Relaxed structures: P6/mmm HfB2(0001) on I4/mmm NbGa3(001)

5 cells of HfB2(0001) on 3 of NbGa3(001), with [1-100] along [110]; the film is strained by +2.4% and −1.5% in the plane and +0.1% along its normal. The learned potential PET-MAD placed the film on the substrate, for up to three pairs of terminations. DFT then relaxed up to 6 Å on each side of the interface, with the rest of the substrate held and the rest of the film rigid, and the same atoms of each slab alone.

The interface (40 B, 27 Ga, 20 Hf and 9 Nb atoms), relaxed in r2SCAN+rVV10:
96
Lattice="3.7789 3.7789 0 -7.5579 3.7789 0 0 0 40.32" pbc="T T F"
Ga -5.673 3.784 7.438
Ga -1.894 3.784 7.438
Ga 1.885 3.784 7.438
Ga -3.778 1.897 7.45
Ga 0.001 1.897 7.45
Ga -3.778 5.676 7.45
Ga -1.884 1.889 9.61
Ga -5.662 5.668 9.61
Ga -1.884 5.668 9.61
Nb -7.555 3.777 9.771
Nb -3.776 3.777 9.771
Nb 0.003 3.777 9.771
Ga -3.776 1.89 11.871
Ga 0.003 1.89 11.871
Ga -5.667 3.781 11.871
Ga -1.888 3.781 11.871
Ga 1.891 3.781 11.871
Ga -3.776 5.668 11.871
Nb -1.886 1.895 14.039
Nb -5.668 5.666 14.039
Nb -1.886 5.67 14.041
Ga -3.777 3.781 14.13
Ga 0.005 3.783 14.125
Ga 3.778 3.777 14.125
Ga -3.744 1.92 16.274
Ga -0.003 1.888 16.273
Ga -5.694 3.753 16.282
Ga -1.857 3.812 16.282
Ga 1.889 3.777 16.267
Ga -3.807 5.647 16.27
Nb -0.007 0.032 18.357
Nb -3.783 3.786 18.375
Nb 0.017 3.75 18.361
Ga -1.89 5.658 18.749
Ga -1.968 1.857 18.766
Ga -5.583 5.72 18.772
Hf -4.149 2.305 21.019
Hf -1.171 3.114 21.022
Hf 1.854 3.82 21.008
Hf -6.466 4.543 21.026
Hf -3.478 5.346 21.017
B -0.666 1.307 22.708
B -2.424 1.809 22.705
B 0.59 2.567 22.708
B -2.934 3.579 22.712
B -4.697 4.073 22.712
B 0.095 4.33 22.715
B -1.679 4.84 22.708
B -5.206 5.841 22.704
B -2.174 6.591 22.709
B -3.947 7.1 22.715
Hf -4.193 2.316 24.449
Hf -1.169 3.072 24.445
Hf 1.853 3.826 24.449
Hf -6.463 4.58 24.444
Hf -3.438 5.336 24.45
B -0.664 1.31 26.181
B -2.432 1.808 26.18
B 0.591 2.563 26.18
B -2.932 3.577 26.181
B -4.699 4.075 26.18
B 0.091 4.333 26.181
B -1.676 4.831 26.18
B -5.199 5.844 26.181
B -2.176 6.6 26.181
B -3.944 7.098 26.18
Hf -4.194 2.314 27.92
Hf -1.17 3.07 27.92
Hf 1.853 3.826 27.92
Hf -6.461 4.581 27.92
Hf -3.438 5.337 27.92
B -0.665 1.307 29.638
B -2.432 1.807 29.637
B 0.591 2.563 29.637
B -2.932 3.574 29.638
B -4.699 4.074 29.637
B 0.091 4.33 29.638
B -1.676 4.83 29.637
B -5.199 5.842 29.638
B -2.176 6.597 29.638
B -3.943 7.097 29.637
Hf -4.194 2.313 31.382
Hf -1.171 3.068 31.382
Hf 1.852 3.824 31.382
Hf -6.461 4.58 31.382
Hf -3.438 5.336 31.382
B -0.658 1.31 32.981
B -2.433 1.803 32.98
B 0.59 2.559 32.98
B -2.926 3.577 32.981
B -4.7 4.071 32.98
B 0.097 4.333 32.981
B -1.677 4.826 32.98
B -5.193 5.844 32.981
B -2.17 6.6 32.981
B -3.944 7.094 32.98

The strained slab of P6/mmm HfB2(0001) alone (40 B and 20 Hf atoms), relaxed in r2SCAN+rVV10:
60
Lattice="3.7789 3.7789 0 -7.5579 3.7789 0 0 0 25.6" pbc="T T F"
Hf -4.191 2.32 6.829
Hf -1.168 3.075 6.829
Hf 1.855 3.831 6.829
Hf -6.459 4.587 6.829
Hf -3.435 5.343 6.829
B -0.663 1.314 8.504
B -2.43 1.814 8.504
B 0.594 2.57 8.504
B -2.93 3.581 8.504
B -4.697 4.081 8.504
B 0.093 4.337 8.504
B -1.674 4.837 8.504
B -5.197 5.848 8.504
B -2.174 6.604 8.504
B -3.941 7.104 8.504
Hf -4.191 2.32 10.241
Hf -1.168 3.075 10.241
Hf 1.855 3.831 10.241
Hf -6.459 4.587 10.241
Hf -3.436 5.343 10.241
B -0.662 1.315 11.975
B -2.43 1.813 11.974
B 0.593 2.569 11.974
B -2.929 3.582 11.975
B -4.697 4.08 11.974
B 0.094 4.338 11.975
B -1.674 4.836 11.974
B -5.197 5.849 11.975
B -2.174 6.605 11.975
B -3.941 7.103 11.974
Hf -4.191 2.319 13.714
Hf -1.168 3.075 13.714
Hf 1.855 3.831 13.714
Hf -6.458 4.587 13.714
Hf -3.435 5.342 13.714
B -0.662 1.312 15.432
B -2.429 1.812 15.431
B 0.594 2.568 15.431
B -2.93 3.579 15.432
B -4.697 4.079 15.431
B 0.094 4.335 15.432
B -1.674 4.835 15.431
B -5.197 5.847 15.432
B -2.174 6.603 15.432
B -3.941 7.102 15.431
Hf -4.192 2.318 17.177
Hf -1.169 3.074 17.177
Hf 1.855 3.829 17.177
Hf -6.459 4.585 17.177
Hf -3.436 5.341 17.177
B -0.656 1.315 18.775
B -2.43 1.809 18.774
B 0.593 2.564 18.774
B -2.924 3.582 18.775
B -4.698 4.076 18.774
B 0.1 4.338 18.775
B -1.675 4.832 18.774
B -5.191 5.85 18.775
B -2.168 6.605 18.775
B -3.942 7.099 18.774

The interface (40 B, 27 Ga, 20 Hf and 9 Nb atoms), relaxed in r2SCAN+rVV10:
96
Lattice="3.7789 3.7789 0 -7.5579 3.7789 0 0 0 40.32" pbc="T T F"
Ga -3.769 3.772 7.444
Ga 0.009 3.772 7.444
Ga -3.77 7.551 7.444
Nb -1.885 1.888 7.919
Nb -5.664 5.667 7.919
Nb -1.885 5.667 7.919
Ga -3.775 1.89 9.954
Ga 0.004 1.89 9.954
Ga -5.664 3.778 9.954
Ga -1.885 3.778 9.954
Ga 1.894 3.778 9.954
Ga -3.775 5.669 9.954
Ga -1.886 1.888 12.069
Ga -5.665 5.667 12.069
Ga -1.886 5.667 12.069
Nb -7.556 3.778 12.208
Nb -3.777 3.778 12.208
Nb 0.002 3.778 12.208
Ga -3.775 1.891 14.334
Ga 0.003 1.89 14.339
Ga -5.665 3.775 14.334
Ga -1.888 3.783 14.334
Ga 1.892 3.779 14.336
Ga -3.778 5.667 14.335
Ga -0.007 3.79 16.535
Nb -1.888 5.67 16.487
Ga -3.768 7.548 16.532
Nb -1.872 1.875 16.562
Nb 1.879 1.904 16.567
Ga -3.775 3.779 16.599
Ga -3.784 1.922 18.707
Ga 0.002 1.892 18.687
Ga -5.63 3.765 18.702
Ga -1.919 3.794 18.701
Ga 1.889 3.781 18.689
Ga -3.768 5.635 18.707
Hf -1.516 1.521 21.001
Hf 1.561 2.222 20.992
Hf -3.758 3.762 21.006
Hf -0.708 4.492 21.073
Hf -3.022 6.805 21.076
B 0.27 0.997 22.709
B -3.251 2.002 22.718
B -0.224 2.746 22.71
B -1.999 3.257 22.719
B 2.789 3.511 22.71
B 1.036 4.009 22.711
B -5.513 4.264 22.72
B -2.495 5.019 22.711
B -4.262 5.52 22.718
B -1.237 6.28 22.711
Hf -1.489 1.495 24.448
Hf 1.535 2.247 24.448
Hf -3.756 3.761 24.447
Hf -0.73 4.513 24.448
Hf -3.003 6.786 24.448
B 0.273 0.987 26.182
B -3.25 2 26.182
B -0.227 2.756 26.182
B -1.994 3.254 26.182
B 2.796 3.511 26.182
B 1.029 4.01 26.182
B -5.517 4.267 26.182
B -2.494 5.023 26.182
B -4.262 5.521 26.182
B -1.239 6.277 26.182
Hf -1.488 1.493 27.921
Hf 1.535 2.249 27.921
Hf -3.756 3.76 27.921
Hf -0.733 4.516 27.921
Hf -3 6.783 27.921
B 0.273 0.986 29.638
B -3.25 1.997 29.639
B -0.227 2.753 29.639
B -1.994 3.253 29.638
B 2.796 3.509 29.639
B 1.029 4.009 29.638
B -5.517 4.265 29.639
B -2.494 5.021 29.639
B -4.261 5.52 29.638
B -1.238 6.276 29.638
Hf -1.489 1.491 31.384
Hf 1.534 2.247 31.384
Hf -3.756 3.759 31.384
Hf -0.733 4.515 31.384
Hf -3.001 6.782 31.384
B 0.272 0.982 32.982
B -3.244 2 32.982
B -0.221 2.756 32.982
B -1.995 3.25 32.982
B 2.802 3.512 32.982
B 1.028 4.005 32.982
B -5.511 4.268 32.982
B -2.488 5.023 32.982
B -4.262 5.517 32.982
B -1.239 6.273 32.982

The interface (40 B, 27 Ga, 20 Hf and 9 Nb atoms), relaxed in r2SCAN+rVV10:
96
Lattice="3.7789 3.7789 0 -7.5579 3.7789 0 0 0 38.4" pbc="T T F"
Ga -3.778 1.897 6.702
Ga 0.001 1.897 6.702
Ga -5.673 3.784 6.689
Ga -1.894 3.784 6.689
Ga 1.885 3.784 6.689
Ga -3.778 5.676 6.702
Ga -1.884 1.889 8.862
Ga -5.662 5.668 8.862
Ga -1.884 5.668 8.862
Nb -7.555 3.777 9.023
Nb -3.776 3.777 9.023
Nb 0.003 3.777 9.023
Ga -3.776 1.89 11.123
Ga 0.003 1.89 11.123
Ga -5.667 3.781 11.123
Ga -1.888 3.781 11.123
Ga 1.891 3.781 11.123
Ga -3.776 5.668 11.123
Ga -3.761 3.795 13.296
Ga 0.017 3.795 13.294
Nb -1.865 5.674 13.348
Ga -3.802 7.533 13.26
Nb -1.884 1.912 13.351
Nb -5.685 5.651 13.358
Ga -0.012 1.803 15.386
Ga -5.753 3.764 15.39
Ga -3.685 1.979 15.512
Ga 1.804 3.768 15.523
Ga -1.799 3.876 15.516
Ga -3.791 5.583 15.523
Ga -1.25 2.16 17.613
Ga -1.605 6.315 17.615
Nb -4.005 7.326 17.584
Ga 1.687 1.687 17.742
Nb -3.052 3.995 18.032
Nb 0.214 4.498 18.035
B -3.511 5.635 19.648
B -2.474 2.078 19.711
B -4.22 2.571 19.691
B 0.548 2.802 19.715
B -1.206 3.335 19.69
B 1.857 4.047 19.657
B -4.754 4.322 19.719
B -6.553 4.778 19.667
B -1.696 5.08 19.711
B -3.996 7.337 19.832
Hf -0.721 1.56 21.443
Hf 2.291 2.29 21.444
Hf -5.997 3.058 21.441
Hf -2.984 3.835 21.406
Hf 0.056 4.575 21.407
B -4.24 2.559 23.149
B -1.222 3.319 23.149
B 1.802 4.071 23.149
B -3.488 5.582 23.148
B 1.044 1.046 23.152
B -2.478 2.061 23.158
B 0.544 2.815 23.162
B -4.741 4.32 23.163
B -1.716 5.078 23.159
B -3.989 7.346 23.161
Hf -0.716 1.553 24.883
Hf 2.307 2.308 24.883
Hf -6.006 3.064 24.883
Hf -2.983 3.82 24.883
Hf 0.04 4.576 24.883
B 1.046 1.046 26.622
B -2.477 2.06 26.622
B -4.245 2.558 26.622
B 0.546 2.816 26.622
B -1.222 3.314 26.622
B 3.569 3.571 26.622
B 1.801 4.069 26.622
B -4.745 4.327 26.622
B -1.721 5.083 26.622
B -3.489 5.581 26.622
Hf -0.717 1.553 28.351
Hf 2.306 2.309 28.351
Hf -6.008 3.065 28.351
Hf -2.985 3.82 28.351
Hf 0.038 4.576 28.351
B 1.044 1.047 30.057
B -2.48 2.057 30.058
B -4.246 2.558 30.057
B 0.543 2.813 30.058
B -1.223 3.314 30.057
B 3.566 3.569 30.058
B 1.8 4.07 30.057
B -4.748 4.324 30.058
B -1.725 5.08 30.058
B -3.49 5.582 30.057
Hf -0.717 1.554 31.77
Hf 2.306 2.309 31.77
Hf -6.008 3.065 31.77
Hf -2.985 3.821 31.77
Hf 0.039 4.577 31.77

The strained slab of P6/mmm HfB2(0001) alone (40 B and 20 Hf atoms), relaxed in r2SCAN+rVV10:
60
Lattice="3.7789 3.7789 0 -7.5579 3.7789 0 0 0 25.6" pbc="T T F"
B 1.035 1.036 6.769
B -2.469 2.069 6.769
B -4.255 2.547 6.769
B 0.554 2.825 6.769
B -1.232 3.303 6.769
B 3.577 3.58 6.769
B 1.791 4.059 6.769
B -4.737 4.336 6.769
B -1.714 5.092 6.769
B -3.5 5.571 6.769
Hf -0.717 1.552 8.381
Hf 2.306 2.308 8.381
Hf -6.008 3.064 8.381
Hf -2.984 3.82 8.381
Hf 0.039 4.575 8.381
B 1.044 1.047 10.149
B -2.478 2.058 10.15
B -4.246 2.559 10.149
B 0.545 2.813 10.15
B -1.223 3.315 10.149
B 3.568 3.569 10.15
B 1.8 4.07 10.149
B -4.746 4.325 10.15
B -1.723 5.081 10.15
B -3.49 5.582 10.149
Hf -0.717 1.552 11.887
Hf 2.306 2.308 11.887
Hf -6.008 3.064 11.887
Hf -2.984 3.82 11.887
Hf 0.039 4.576 11.887
B 1.044 1.046 13.626
B -2.479 2.059 13.627
B -4.246 2.558 13.626
B 0.545 2.815 13.627
B -1.223 3.313 13.626
B 3.568 3.571 13.627
B 1.8 4.069 13.626
B -4.746 4.327 13.627
B -1.723 5.083 13.627
B -3.49 5.581 13.626
Hf -0.719 1.553 15.355
Hf 2.304 2.309 15.355
Hf -6.009 3.064 15.355
Hf -2.986 3.82 15.355
Hf 0.037 4.576 15.355
B 1.043 1.047 17.061
B -2.482 2.057 17.062
B -4.248 2.558 17.061
B 0.541 2.813 17.062
B -1.224 3.314 17.061
B 3.565 3.568 17.062
B 1.799 4.07 17.061
B -4.749 4.324 17.062
B -1.726 5.08 17.062
B -3.492 5.581 17.061
Hf -0.719 1.553 18.774
Hf 2.305 2.309 18.774
Hf -6.009 3.065 18.774
Hf -2.986 3.821 18.774
Hf 0.037 4.577 18.774
